Relaxed surfaces of AlAsO3 (Pnma)

Miller indices refer to the conventional cell with roughly a = 5.5 Å, b = 7.2 Å, c = 4.8 Å. A slab's termination, or an adsorbate's site, needn't be the most stable one. Unless it was free, the lattice is the bulk crystal's, which may come from another functional.

A (101) slab (12 Al, 12 As and 36 O atoms), relaxed in r2SCAN+rVV10:
60
Lattice="7.2909 0 0 0 7.4078 0 0 0 24.9612" pbc="T T F"
O 4.778 2.849 6.711
O 3.994 7.07 6.903
Al 4.706 1.152 7.169
As 0.882 1.04 7.385
O 6.432 0.672 7.563
O 1.455 6.884 7.814
Al 3.122 6.433 8.227
As 4.905 3.324 8.416
As 1.285 3.813 8.632
O 3.765 1.818 8.734
O 3.801 4.756 8.685
O 7.084 4.579 9.023
O 0.816 1.991 9.052
As 6.043 6.857 9.265
O 3.407 6.833 9.96
O 0.301 6.883 10.149
O 5.676 0.951 10.22
O 1.861 4.43 10.26
Al 3.774 1.176 10.531
Al 3.682 4.975 10.626
Al 0.204 1.283 10.751
Al 0.079 4.892 10.817
O 5.563 5.626 11.03
O 4.251 3.207 11.071
O 6.979 3.111 11.281
O 1.98 1.55 11.381
O 4.167 0.44 12.339
As 1.91 6.501 12.341
As 5.535 2.797 12.371
O 6.951 0.468 12.493
O 3.305 5.274 12.468
As 1.889 2.945 12.59
O 0.522 5.302 12.622
As 5.556 6.649 12.62
O 5.625 4.192 13.58
O 3.334 2.631 13.68
O 1.917 0.116 13.931
O 0.606 2.535 13.89
Al 3.725 0.85 14.144
Al 3.849 4.459 14.211
Al 0.037 0.767 14.335
Al 0.128 4.566 14.43
O 5.506 1.311 14.701
O 2.03 4.791 14.741
O 3.946 6.266 14.812
O 7.052 6.317 15.001
As 2.397 6.293 15.696
O 3.438 1.163 15.938
O 4.461 3.75 15.909
O 0.119 3.924 16.227
O 0.155 0.986 16.276
As 4.931 1.929 16.329
As 1.26 2.418 16.545
Al 6.768 6.717 16.734
O 5.1 6.266 17.147
O 2.787 5.07 17.398
As 4.527 4.702 17.576
Al 1.061 4.589 17.793
O 0.349 6.08 18.059
O 1.133 2.892 18.25

A (101) slab (12 Al, 12 As and 36 O atoms), relaxed in r2SCAN+rVV10 with the first 28 atoms held:
60
Lattice="7.2909 0 0 0 7.4078 0 0 0 25.1475" pbc="T T F"
O 4.073 0.483 10.621
O 6.864 0.483 10.621
As 1.823 6.57 10.64
As 5.468 2.779 10.718
As 1.823 2.963 10.749
O 0.427 5.259 10.846
O 3.218 5.259 10.846
As 5.468 6.58 10.827
O 5.468 4.216 11.947
O 0.427 2.611 12.028
O 3.218 2.611 12.028
O 1.823 0.221 12.206
Al 0 0.811 12.574
Al 3.645 0.811 12.574
Al 0 4.514 12.574
Al 3.645 4.514 12.574
O 5.468 1.4 12.941
O 4.073 6.418 13.119
O 6.864 6.418 13.119
O 1.823 4.813 13.201
As 1.823 2.449 14.321
O 4.073 3.77 14.301
O 6.864 3.77 14.301
As 5.468 6.066 14.399
As 1.823 6.25 14.429
O 0.427 1.139 14.527
O 3.218 1.139 14.527
As 5.468 2.459 14.507
As 1.425 2.768 6.836
As 1.905 6.818 7.136
O 0.138 1.758 7.21
O 2.654 1.065 7.436
O 1.163 4.142 7.908
O 3.113 6.05 8.125
O 0.476 6.69 8.339
O 5.263 0.909 8.456
Al 6.936 0.969 8.747
Al 3.676 1.335 8.951
Al 7.24 4.885 9.043
Al 3.856 4.903 9.152
O 5.526 5.564 9.235
O 3.978 3.177 9.259
O 6.708 3.205 9.537
O 1.868 1.562 9.732
O 5.513 0.059 15.416
O 3.063 5.824 15.61
O 1.88 3.465 15.913
O 0.332 5.852 15.889
Al 0.211 4.126 15.995
Al 3.594 4.144 16.105
Al 0.031 0.286 16.196
Al 3.29 0.652 16.401
O 1.617 0.712 16.692
O 4.122 2.339 16.809
O 6.758 2.979 17.022
O 4.809 4.887 17.24
O 6.299 0.556 17.712
O 3.784 7.271 17.938
As 5.55 2.211 18.011
As 5.071 6.261 18.311

A (111) slab (16 Al, 16 As and 48 O atoms), relaxed in r2SCAN+rVV10 with the first 28 atoms held:
80
Lattice="7.4078 0 0 3.2874 8.1671 0 0 0 26.9651" pbc="T T F"
O 6.925 0.369 11.145
O 4.277 3.394 11.348
O 3.066 5.814 11.546
As 4.629 1.571 11.861
As 0.828 1.522 11.958
O 8.084 7.14 12.016
O 6.925 2.861 12.403
O 5.882 5.365 12.435
Al 6.181 7.275 12.696
Al 9.885 7.275 12.696
O 3.192 1.018 12.957
O 2.149 3.522 12.989
As 8.246 4.861 13.434
O 4.277 7.411 13.376
As 4.445 4.812 13.531
O 6.008 0.57 13.845
O 4.797 2.99 14.044
O 9.556 6.014 14.247
Al 2.893 2.362 14.339
Al 6.597 2.362 14.339
O 6.925 6.878 14.431
O 0.99 1.735 14.633
O 7.187 4.155 14.832
As 4.629 8.08 15.146
As 8.236 8.031 15.243
O 4.797 5.481 15.302
O 3.638 1.202 15.688
O 2.594 3.707 15.72
As 7.36 0.235 6.902
O 2.967 6.716 7.065
O 4.869 4.496 7.22
O 6.003 0.909 7.746
O 3.07 2.192 7.688
O 7.781 5.205 7.79
Al 6.097 5.574 7.945
O 6.001 7.295 7.973
Al 9.371 5.755 8.133
As 4.242 3.344 8.395
Al 2.868 0.694 8.631
O 0.959 0.877 8.686
As 8.135 2.708 8.907
O 2.833 4.496 9.125
O 9.146 7.004 9.434
Al 6.02 0.725 9.53
O 6.588 2.548 9.835
O 5.524 5.165 9.787
O 4.219 0.898 9.974
As 4.296 6.558 10.168
As 7.684 6.483 10.336
O 1.712 2.443 10.507
O 8.07 4.727 10.75
Al 2.521 4.115 11.02
Al 6.196 4.002 11.067
O 5.382 7.584 11.091
Al 2.9 5.639 15.975
Al 6.582 5.58 16.004
O 6.259 1.829 16.214
O 3.189 7.557 16.21
As 4.977 3.115 16.503
O 8.459 5.741 16.785
As 1.285 3.119 16.98
O 1.633 1.388 17.161
O 5.972 7.048 17.281
O 6.158 4.283 17.36
Al 6.771 0.684 17.569
Al 3.311 0.75 17.689
O 3.747 5.381 17.756
O 4.235 2.392 17.975
O 8.337 8.127 18.042
O 1.949 3.644 18.641
As 8.655 6.266 18.565
As 4.929 6.492 18.655
O 3.613 7.929 18.846
O 7.109 2.133 18.916
Al 3.651 3.843 18.86
Al 6.525 3.895 19.088
O 7.293 5.497 19.334
O 2.614 0.828 19.425
As 0.992 1.105 19.945
O 4.992 4.047 19.902

A (010) slab (8 Al, 8 As and 24 O atoms), relaxed in r2SCAN+rVV10:
40
Lattice="4.9348 0 0 0 5.5248 0 0 0 28.5017" pbc="T T F"
O 1.883 0.664 6.713
As 1.598 2.346 6.705
O 0.217 2.374 7.711
O 2.84 3.919 8.097
Al 1.96 5.413 8.325
Al 4.336 3.415 8.838
O 2.49 1.349 9.132
O 0.407 4.849 9.053
As 2.203 2.543 10.394
O 4.068 2.791 10.557
As 4.882 0.257 10.698
O 3.266 5.229 10.852
O 1.8 1.731 11.938
O 0.783 4.588 11.925
Al 2.42 0.025 12.434
Al 4.802 3.012 12.434
O 4.267 1.265 12.842
O 3.194 3.919 12.96
As 4.884 0.143 14.192
O 0.688 3.112 14.245
O 1.78 0.349 14.257
As 2.518 2.905 14.31
O 4.208 1.157 15.542
O 3.135 4.028 15.66
Al 2.601 0.249 16.068
Al 0.048 2.788 16.067
O 1.684 1.825 16.577
O 0.667 4.494 16.564
O 4.136 2.467 17.65
As 2.52 3.019 17.804
O 3.334 0.028 17.945
As 0.264 5.306 18.108
O 2.06 2.087 19.448
O 4.912 4.112 19.37
Al 3.067 0.653 19.664
Al 0.508 2.651 20.177
O 4.562 1.157 20.405
O 2.25 5.137 20.791
O 0.584 3.426 21.789
As 0.869 5.109 21.797

A (201) slab (20 Al, 20 As and 60 O atoms), relaxed in r2SCAN+rVV10 with the first 34 atoms held:
100
Lattice="7.2909 0 0 0 11.3107 0 0 0 25.9721" pbc="T T F"
O 4.073 2.815 11.246
O 6.864 2.815 11.246
O 5.468 6.776 11.285
As 1.823 1.572 11.694
O 4.073 9.24 11.677
O 6.864 9.24 11.677
Al 0 7.263 11.781
Al 3.645 7.263 11.781
As 5.468 1.642 11.867
O 0.427 5.285 11.884
O 3.218 5.285 11.884
O 0.427 0.4 12.315
O 3.218 0.4 12.315
O 1.823 7.749 12.277
O 1.823 3.083 12.83
Al 0 3.76 12.986
Al 3.645 3.76 12.986
As 5.468 9.324 13.001
As 1.823 9.508 12.971
O 5.468 4.438 13.142
O 4.073 7.121 13.657
O 6.864 7.121 13.657
O 5.468 11.082 13.695
O 4.073 2.236 14.088
O 6.864 2.236 14.088
As 1.823 5.878 14.105
Al 0 0.258 14.191
Al 3.645 0.258 14.191
As 5.468 5.948 14.278
O 0.427 9.591 14.295
O 3.218 9.591 14.295
O 1.823 0.745 14.687
O 0.427 4.706 14.726
O 3.218 4.706 14.726
As 4.741 5.642 5.926
O 6.377 5.268 6.29
O 4.028 4.232 6.598
As 1.417 1.647 7.064
O 1.693 11.238 7.129
O 4.276 6.814 7.514
O 6.849 7.611 7.591
O 1.627 5.7 7.728
Al 7.228 5.877 7.668
O 3.665 9.285 7.812
O 2.894 2.107 7.872
Al 3.983 3.402 8.124
Al 2.568 10.501 8.395
As 5.513 0.718 8.598
O 0.391 1.674 8.574
Al 2.984 6.199 8.584
As 4.726 8.224 8.651
As 0.622 8.501 8.653
O 5.374 2.519 8.84
O 6.642 4.86 9.107
O 6.855 9.878 9.072
O 3.974 4.836 9.238
O 3.882 0.09 9.348
Al 7.187 3.118 9.464
O 3.347 7.411 9.866
O 1.574 3.568 10.037
O 0.406 7.433 10.034
O 1.832 10.436 10.165
O 6.008 0.502 10.389
As 5.324 5.012 10.537
As 1.755 5.16 10.616
Al 0.077 10.602 10.617
Al 3.425 10.679 10.881
Al 7.07 8.152 15.091
As 5.4 2.361 15.356
As 1.679 2.509 15.435
Al 3.722 8.23 15.355
O 2.362 7.019 15.583
O 5.478 8.395 15.807
O 4.052 0.088 15.939
O 5.219 3.952 15.935
O 6.993 0.109 16.106
Al 3.541 4.402 16.509
O 0.237 7.431 16.624
O 0.329 2.685 16.734
O 2.997 2.661 16.865
O 3.21 8.954 16.9
O 1.729 5.002 17.132
As 4.267 10.331 17.319
As 1.081 10.608 17.321
Al 6.629 1.322 17.388
O 4.036 5.846 17.398
As 1.868 6.803 17.374
Al 6.213 8.33 17.577
Al 0.337 4.119 17.848
O 6.54 5.414 18.1
O 5.273 1.821 18.244
O 0.02 9.546 18.161
Al 3.583 1.644 18.304
O 3.203 11.221 18.381
O 0.63 0.707 18.458
O 5.339 7.593 18.843
As 5.062 5.874 18.908
O 0.383 3.289 19.374
O 2.732 2.252 19.682
As 1.096 1.879 20.046

A (101) slab (20 Al, 20 As and 60 O atoms), relaxed in r2SCAN+rVV10 with the first 38 atoms held:
100
Lattice="7.2909 0 0 0 7.4078 0 0 0 32.322" pbc="T T F"
O 0.427 5.259 12.593
O 3.218 5.259 12.593
As 5.468 6.58 12.574
O 5.468 4.216 13.694
O 0.427 2.611 13.775
O 3.218 2.611 13.775
O 1.823 0.221 13.953
Al 0 0.811 14.321
Al 3.645 0.811 14.321
Al 0 4.514 14.321
Al 3.645 4.514 14.321
O 5.468 1.4 14.688
O 1.823 4.813 14.948
O 4.073 6.418 14.866
O 6.864 6.418 14.866
O 4.073 3.77 16.048
O 6.864 3.77 16.048
As 1.823 2.449 16.068
As 5.468 6.066 16.146
As 1.823 6.25 16.176
O 0.427 1.139 16.274
O 3.218 1.139 16.274
As 5.468 2.459 16.254
O 5.468 0.095 17.374
O 0.427 5.898 17.456
O 3.218 5.898 17.456
O 1.823 3.508 17.634
Al 0 0.394 18.001
Al 3.645 0.394 18.001
Al 0 4.098 18.001
Al 3.645 4.098 18.001
O 5.468 4.688 18.369
O 4.073 2.298 18.547
O 6.864 2.298 18.547
O 1.823 0.693 18.628
As 1.823 5.737 19.748
O 4.073 7.057 19.729
O 6.864 7.057 19.729
O 4.711 2.843 6.771
O 3.889 7.064 6.94
Al 4.607 1.143 7.212
As 0.785 1.005 7.403
O 6.335 0.642 7.577
O 1.353 6.849 7.836
Al 3.02 6.409 8.259
As 4.813 3.308 8.478
As 1.216 3.757 8.634
O 3.7 4.735 8.709
O 3.662 1.796 8.775
O 7.018 4.544 8.985
O 0.708 1.95 9.071
As 5.942 6.813 9.257
O 3.287 6.796 10.002
O 5.564 0.899 10.232
O 0.188 6.831 10.164
O 1.767 4.398 10.272
Al 3.676 1.13 10.57
Al 3.567 4.952 10.661
Al 0.078 1.254 10.773
Al 7.283 4.867 10.79
O 5.437 5.554 10.973
O 4.109 3.184 11.131
O 6.846 3.101 11.264
O 1.881 1.524 11.375
O 4.075 0.423 12.392
As 5.418 2.796 12.415
As 1.833 6.56 12.415
O 6.876 0.468 12.48
As 1.842 2.928 12.552
As 5.488 1.981 19.77
O 3.231 4.441 19.842
As 1.772 2.112 19.907
O 0.429 4.485 19.93
As 5.478 5.756 19.907
O 5.527 3.385 20.947
O 3.2 1.808 21.058
O 0.463 1.725 21.191
O 1.791 6.763 21.349
Al 3.637 0.042 21.532
Al 3.723 3.654 21.548
Al 7.213 7.365 21.661
Al 0.03 3.778 21.752
O 5.412 0.51 22.05
O 1.918 4.01 22.089
O 3.834 5.485 22.158
O 6.933 5.52 22.32
As 2.296 5.503 23.065
O 3.373 0.365 23.337
O 4.353 2.958 23.251
O 0.017 3.113 23.547
O 0.054 0.174 23.613
As 4.862 1.151 23.688
As 1.167 1.601 23.844
Al 6.665 5.908 24.063
O 4.999 5.467 24.486
O 2.69 4.266 24.745
As 4.43 3.903 24.919
Al 0.961 3.765 25.11
O 0.243 5.252 25.382
O 1.065 2.066 25.551
